Relaxed structures from a DFT study of S on Hf's site in free-standing monolayer 1T-HfS2

They can include metastable forms and reference structures, such as a clean host or a free molecule. Learned potentials proposed many of the starting structures, and made any amorphous part.

A slab (Hf63S129, charge -1, net moment 1 μB), relaxed in r2SCAN+rVV10:
192
Lattice="29.0665 0 0 -14.5333 25.1724 0 0 0 19" pbc="T T F"
S 12.697 1.038 7.836
S 16.341 1.048 7.813
S 19.982 1.052 7.836
S 10.869 4.173 7.833
S 14.518 4.191 7.805
S 18.16 4.197 7.81
S 21.797 4.197 7.842
S 1.797 7.301 7.846
S 5.427 7.299 7.822
S 9.059 7.317 7.804
S 12.701 7.337 7.791
S 16.341 7.347 7.794
S 19.979 7.347 7.81
S 23.613 7.342 7.836
S -3.636 10.483 7.813
S -0.008 10.472 7.803
S 3.624 10.469 7.783
S 7.256 10.476 7.773
S 10.894 10.492 7.776
S 14.53 10.504 7.79
S 18.163 10.504 7.805
S 21.797 10.496 7.813
S -5.452 13.642 7.82
S -1.821 13.633 7.798
S 1.813 13.63 7.774
S 5.45 13.635 7.763
S 9.089 13.65 7.773
S 12.726 13.668 7.804
S 16.354 13.673 7.833
S 19.983 13.657 7.835
S -3.638 16.787 7.83
S -0.003 16.783 7.792
S 3.636 16.787 7.774
S 7.279 16.8 7.782
S 10.925 16.822 7.821
S -1.823 19.929 7.829
S 1.816 19.933 7.797
S 5.46 19.943 7.802
S 9.109 19.965 7.846
S -0.008 23.073 7.82
S 3.636 23.08 7.812
S 9.051 1.023 7.904
S 23.613 1.05 7.899
S 27.087 1.143 7.894
S 7.216 4.139 7.895
S 25.431 4.198 7.899
S -1.819 7.32 7.853
S -7.268 16.801 7.875
S 18.173 16.823 7.904
S 14.557 16.853 7.894
S -5.459 19.934 7.899
S -3.651 23.066 7.875
S 7.285 23.088 7.852
S 0.024 4.144 7.967
S 3.566 4.086 7.97
S -9.08 19.961 7.987
S 12.778 20.042 7.969
S -7.293 23.056 7.987
S 10.956 23.08 7.966
S 1.83 0.877 8.088
S 5.356 0.957 8.082
S 16.383 20.056 8.082
S 14.689 23.149 8.088
S -10.908 23.079 8.21
S -14.324 25.051 8.959
Hf 16.347 3.149 9.242
Hf 10.888 6.291 9.237
Hf 14.526 6.296 9.229
Hf 18.162 6.296 9.238
Hf 1.812 9.418 9.242
Hf 5.437 9.423 9.224
Hf 9.072 9.436 9.211
Hf 12.707 9.445 9.216
Hf 16.344 9.445 9.229
Hf 19.98 9.441 9.242
Hf -3.632 12.577 9.245
Hf 0.004 12.573 9.222
Hf 3.634 12.577 9.203
Hf 7.267 12.586 9.197
Hf 10.897 12.598 9.21
Hf 14.529 12.598 9.237
Hf -1.807 15.724 9.24
Hf 1.825 15.728 9.213
Hf 5.458 15.736 9.203
Hf 9.091 15.752 9.223
Hf 0.012 18.875 9.24
Hf 3.646 18.882 9.222
Hf 7.283 18.895 9.241
Hf 1.825 22.029 9.245
Hf 14.54 0.003 9.257
Hf 18.177 0.006 9.257
Hf 21.823 0.018 9.304
Hf 9.066 3.142 9.314
Hf 12.709 3.146 9.256
Hf 19.983 3.148 9.264
Hf 23.622 3.143 9.303
Hf -0.032 6.276 9.323
Hf 3.611 6.251 9.276
Hf 7.244 6.272 9.268
Hf 21.798 6.292 9.264
Hf 25.43 6.264 9.305
Hf -1.825 9.429 9.261
Hf 23.617 9.427 9.257
Hf 18.163 12.593 9.256
Hf 21.801 12.579 9.257
Hf -9.078 15.729 9.311
Hf -5.441 15.722 9.277
Hf 12.723 15.763 9.268
Hf 16.345 15.75 9.313
Hf -3.62 18.871 9.286
Hf 10.926 18.919 9.276
Hf -1.803 22.023 9.277
Hf 5.455 22.039 9.26
Hf 9.082 22.062 9.322
Hf -3.628 25.17 9.311
Hf 7.273 0.003 9.402
Hf 25.484 0.015 9.421
Hf 5.402 3.11 9.394
Hf 27.262 3.095 9.422
Hf -7.249 18.86 9.361
Hf 14.541 18.939 9.394
Hf 18.168 18.872 9.402
Hf -5.424 22.02 9.361
Hf -9.029 21.995 9.498
Hf 1.709 3.132 9.573
Hf 12.676 22.126 9.573
Hf -12.614 22.049 9.79
Hf -10.869 25.072 9.79
S 5.453 11.54 10.641
S 9.077 11.541 10.641
S 3.644 14.678 10.641
S 7.266 14.68 10.641
S 10.918 2.107 10.727
S 14.532 2.103 10.689
S 18.145 2.105 10.692
S 21.76 2.116 10.734
S 9.085 5.264 10.709
S 12.711 5.256 10.677
S 16.334 5.254 10.673
S 19.958 5.259 10.693
S 23.581 5.27 10.734
S -3.646 8.424 10.708
S 0.001 8.423 10.709
S 3.636 8.401 10.68
S 7.264 8.403 10.667
S 10.891 8.402 10.657
S 14.519 8.399 10.66
S 18.151 8.399 10.673
S 21.783 8.406 10.692
S -5.448 11.544 10.689
S -1.807 11.547 10.679
S 1.827 11.543 10.656
S 12.703 11.54 10.657
S 16.337 11.536 10.677
S 19.977 11.536 10.689
S -7.249 14.665 10.717
S -3.611 14.673 10.691
S 0.018 14.677 10.661
S 10.888 14.68 10.666
S 14.517 14.672 10.708
S 18.167 14.664 10.727
S -5.404 17.798 10.746
S -1.786 17.813 10.692
S 1.832 17.818 10.66
S 5.45 17.819 10.656
S 9.076 17.823 10.679
S 12.688 17.818 10.75
S -3.582 20.954 10.746
S 0.021 20.963 10.691
S 3.63 20.964 10.678
S 7.239 20.96 10.708
S -1.791 24.117 10.717
S 1.812 24.118 10.688
S 5.415 24.118 10.707
S 7.298 2.114 10.81
S 25.365 2.137 10.83
S -1.848 5.311 10.781
S 1.811 5.322 10.81
S 5.446 5.275 10.75
S -9.045 17.781 10.794
S 16.351 17.795 10.809
S 10.829 20.943 10.809
S -5.388 24.115 10.794
S 9.01 24.117 10.78
S 3.639 2.148 10.949
S -0.056 2.173 10.879
S -7.175 20.924 10.851
S 14.493 20.947 10.949
S 12.623 24.134 10.878
S -10.771 20.857 10.987
S -8.915 24.072 10.987
S -12.488 23.992 11.237

A slab (Hf35S73, charge -2), relaxed in rev-vdW-DF2:
108
Lattice="21.7761 0 0 -10.888 18.8586 0 0 0 19" pbc="T T F"
S 19.826 1.121 7.629
S 18.119 4.223 7.638
S -1.823 7.349 7.647
S 1.81 7.341 7.635
S 5.451 7.334 7.642
S 3.642 10.499 7.644
S 1.945 1.024 7.663
S 9.023 1.011 7.747
S 12.676 1.028 7.702
S 16.305 1.033 7.678
S 3.597 4.127 7.711
S 7.208 4.144 7.71
S 0.035 4.196 7.668
S 10.852 4.174 7.68
S 14.487 4.191 7.652
S 9.059 7.336 7.672
S 12.685 7.348 7.675
S 16.322 7.348 7.666
S -3.632 10.5 7.694
S -0.004 10.497 7.659
S 7.281 10.508 7.666
S 10.901 10.525 7.73
S 14.516 10.492 7.723
S -1.826 13.638 7.734
S 1.82 13.64 7.686
S 5.471 13.654 7.692
S -0.019 16.756 7.73
S 3.644 16.761 7.707
S -5.443 13.656 7.809
S 9.153 13.726 7.798
S -3.677 16.737 7.819
S 7.338 16.732 7.768
S 5.318 0.944 7.887
S 12.733 13.72 7.929
S -7.323 16.719 8.042
S 11.139 16.752 7.956
S -10.215 18.685 8.852
Hf 18.266 0.033 9.145
Hf 9.042 3.123 9.145
Hf 12.699 3.129 9.113
Hf 16.354 3.127 9.073
Hf 19.989 3.063 9.074
Hf 18.155 6.249 9.113
Hf -0.035 6.285 9.099
Hf 3.622 6.266 9.063
Hf 7.238 6.267 9.115
Hf 10.877 6.277 9.111
Hf 14.52 6.276 9.098
Hf -1.816 9.428 9.119
Hf 1.825 9.429 9.083
Hf 5.451 9.443 9.096
Hf 9.077 9.444 9.125
Hf 16.339 9.413 9.143
Hf 0.013 12.577 9.132
Hf 3.657 12.591 9.118
Hf 7.305 12.619 9.119
Hf 10.876 -0.001 9.177
Hf 14.559 0.011 9.156
Hf 5.376 3.084 9.185
Hf 12.701 9.43 9.157
Hf -3.628 12.563 9.197
Hf 10.912 12.613 9.238
Hf 14.518 12.561 9.221
Hf -1.809 15.724 9.221
Hf 1.831 15.732 9.162
Hf 5.478 15.764 9.18
Hf -3.704 18.857 9.248
Hf 1.718 3.174 9.289
Hf -5.424 15.715 9.363
Hf 9.091 15.843 9.411
Hf -7.503 18.757 9.537
Hf -8.986 15.734 9.742
S 0.018 8.393 10.546
S 3.636 8.385 10.526
S 10.881 2.112 10.597
S 14.513 2.124 10.57
S 18.125 2.147 10.578
S -0.028 2.189 10.594
S 9.056 5.245 10.572
S 12.692 5.24 10.557
S 16.318 5.237 10.55
S -1.823 5.268 10.551
S 1.812 5.328 10.584
S 5.416 5.261 10.57
S -3.615 8.375 10.567
S 7.244 8.379 10.553
S 10.871 8.364 10.579
S 14.518 8.355 10.582
S -5.4 11.46 10.637
S -1.774 11.5 10.597
S 1.839 11.514 10.555
S 5.457 11.522 10.554
S 9.043 11.499 10.613
S 0.035 14.646 10.617
S 3.637 14.657 10.595
S 1.815 17.813 10.605
S 5.43 17.832 10.609
S 3.567 2.146 10.724
S 7.245 2.124 10.65
S 12.709 11.466 10.666
S -3.553 14.615 10.709
S 7.218 14.642 10.659
S -1.793 17.81 10.656
S 9.03 17.861 10.676
S 10.82 14.591 10.841
S -5.383 17.795 10.783
S -7.097 14.478 10.851
S -8.603 17.463 11.371

A slab (Hf63S129, charge -2), relaxed in r2SCAN+rVV10:
192
Lattice="29.0665 0 0 -14.5333 25.1724 0 0 0 19" pbc="T T F"
S 18.153 4.184 7.645
S -1.826 7.343 7.644
S 1.806 7.329 7.643
S 5.444 7.314 7.645
S 9.055 7.312 7.649
S 12.693 7.327 7.633
S 16.333 7.335 7.625
S 19.972 7.34 7.626
S 23.608 7.348 7.64
S -3.637 10.496 7.623
S -0.005 10.493 7.615
S 3.636 10.489 7.608
S 7.264 10.486 7.613
S 10.891 10.49 7.62
S 14.523 10.496 7.627
S 18.158 10.496 7.628
S 21.794 10.495 7.627
S -5.45 13.649 7.646
S -1.817 13.649 7.628
S 1.822 13.649 7.612
S 5.459 13.651 7.612
S 9.094 13.659 7.627
S 0.004 16.797 7.645
S 3.646 16.801 7.635
S 7.289 16.811 7.65
S 1.926 1.013 7.713
S 12.683 1.026 7.706
S 16.337 1.036 7.674
S 19.983 1.039 7.685
S 23.607 1.039 7.717
S 27.118 1.127 7.697
S 7.206 4.13 7.74
S 0.027 4.19 7.714
S 10.856 4.161 7.688
S 14.507 4.176 7.654
S 21.788 4.192 7.654
S 25.411 4.221 7.675
S 19.983 13.648 7.664
S 12.724 13.666 7.655
S 16.35 13.663 7.674
S -7.265 16.802 7.719
S -3.635 16.798 7.678
S 10.934 16.829 7.69
S -1.823 19.937 7.698
S 1.823 19.94 7.668
S 5.473 19.948 7.676
S 9.126 19.969 7.721
S -0.011 23.07 7.693
S 3.643 23.075 7.683
S 7.301 23.08 7.719
S 9.027 1.006 7.778
S 3.592 4.115 7.757
S 14.559 16.842 7.762
S 18.175 16.799 7.753
S -5.462 19.94 7.765
S -3.663 23.063 7.752
S 10.993 23.055 7.82
S 5.323 0.94 7.936
S -9.08 19.96 7.855
S 12.807 20.043 7.852
S -7.317 23.045 7.864
S 16.386 20.022 7.98
S 14.799 23.096 8.025
S -10.956 23.021 8.091
S -13.84 24.998 8.904
Hf 1.813 9.425 9.049
Hf 0.006 12.582 9.049
Hf 3.639 12.586 9.041
Hf 7.272 12.591 9.045
Hf 14.528 0 9.126
Hf 18.186 0.005 9.117
Hf 12.695 3.135 9.112
Hf 16.345 3.141 9.088
Hf 19.994 3.141 9.093
Hf 23.643 3.136 9.099
Hf 27.275 3.068 9.128
Hf -0.043 6.287 9.109
Hf 3.612 6.26 9.078
Hf 7.231 6.258 9.113
Hf 10.874 6.278 9.084
Hf 14.519 6.286 9.067
Hf 18.164 6.287 9.063
Hf 21.806 6.285 9.07
Hf 25.438 6.26 9.107
Hf -1.825 9.436 9.066
Hf 5.439 9.427 9.055
Hf 9.069 9.43 9.054
Hf 12.704 9.437 9.055
Hf 16.343 9.436 9.056
Hf 19.983 9.434 9.056
Hf 23.619 9.424 9.065
Hf -7.264 12.577 9.078
Hf -3.632 12.582 9.067
Hf 10.9 12.597 9.06
Hf 14.53 12.592 9.08
Hf 18.166 12.585 9.084
Hf -9.077 15.727 9.15
Hf -5.443 15.726 9.118
Hf -1.807 15.732 9.084
Hf 1.83 15.738 9.065
Hf 5.468 15.748 9.064
Hf 9.103 15.762 9.088
Hf 12.73 15.764 9.132
Hf -3.629 18.878 9.148
Hf 0.012 18.883 9.105
Hf 3.657 18.892 9.093
Hf 7.306 18.909 9.117
Hf 1.829 22.034 9.119
Hf 5.477 22.046 9.133
Hf 21.854 0.015 9.159
Hf 25.56 0.039 9.195
Hf 5.367 3.077 9.224
Hf 9.038 3.121 9.163
Hf 16.352 15.742 9.17
Hf -7.263 18.867 9.219
Hf 10.953 18.939 9.15
Hf -5.452 22.027 9.242
Hf -1.815 22.028 9.154
Hf 9.125 22.082 9.2
Hf -3.667 25.165 9.186
Hf 1.705 3.175 9.332
Hf -10.894 18.868 9.258
Hf 14.56 18.929 9.28
Hf -7.35 25.163 9.283
Hf -9.062 22.021 9.404
Hf 12.737 22.166 9.459
Hf -11.149 25.063 9.568
Hf -12.617 22.032 9.781
S 14.529 2.108 10.546
S 18.152 2.113 10.538
S 12.707 5.255 10.524
S 16.337 5.254 10.509
S 19.966 5.262 10.513
S 23.589 5.271 10.536
S -3.642 8.427 10.512
S 0 8.432 10.509
S 3.63 8.41 10.496
S 7.256 8.403 10.505
S 10.888 8.397 10.5
S 14.521 8.392 10.495
S 18.155 8.393 10.495
S 21.788 8.401 10.503
S -5.444 11.537 10.505
S -1.806 11.549 10.496
S 1.827 11.547 10.481
S 5.453 11.543 10.48
S 9.077 11.536 10.487
S 12.704 11.527 10.501
S 16.343 11.52 10.509
S 19.984 11.522 10.51
S -7.24 14.646 10.55
S -3.608 14.666 10.526
S 0.02 14.677 10.501
S 3.646 14.68 10.49
S 7.271 14.68 10.498
S 10.89 14.668 10.526
S -1.785 17.809 10.548
S 1.835 17.819 10.522
S 5.458 17.822 10.523
S 3.638 20.969 10.549
S 10.9 2.111 10.59
S 21.78 2.133 10.561
S 25.398 2.161 10.609
S -1.84 5.307 10.556
S 1.804 5.349 10.593
S 5.421 5.275 10.574
S 9.072 5.261 10.555
S 14.522 14.65 10.563
S 18.178 14.638 10.57
S -9.027 17.745 10.649
S -5.403 17.786 10.599
S 9.088 17.824 10.55
S 12.688 17.797 10.626
S -3.589 20.95 10.617
S 0.021 20.965 10.561
S 7.257 20.97 10.58
S -1.8 24.121 10.588
S 1.815 24.125 10.555
S 5.429 24.128 10.569
S 9.051 24.145 10.622
S 3.564 2.141 10.749
S 7.259 2.125 10.666
S -0.035 2.232 10.652
S 16.364 17.757 10.683
S -7.179 20.912 10.724
S 10.855 20.953 10.679
S -5.416 24.116 10.668
S 12.649 24.164 10.731
S -9.014 24.103 10.809
S -10.727 20.773 10.881
S 14.473 20.901 10.871
S -12.233 23.756 11.392
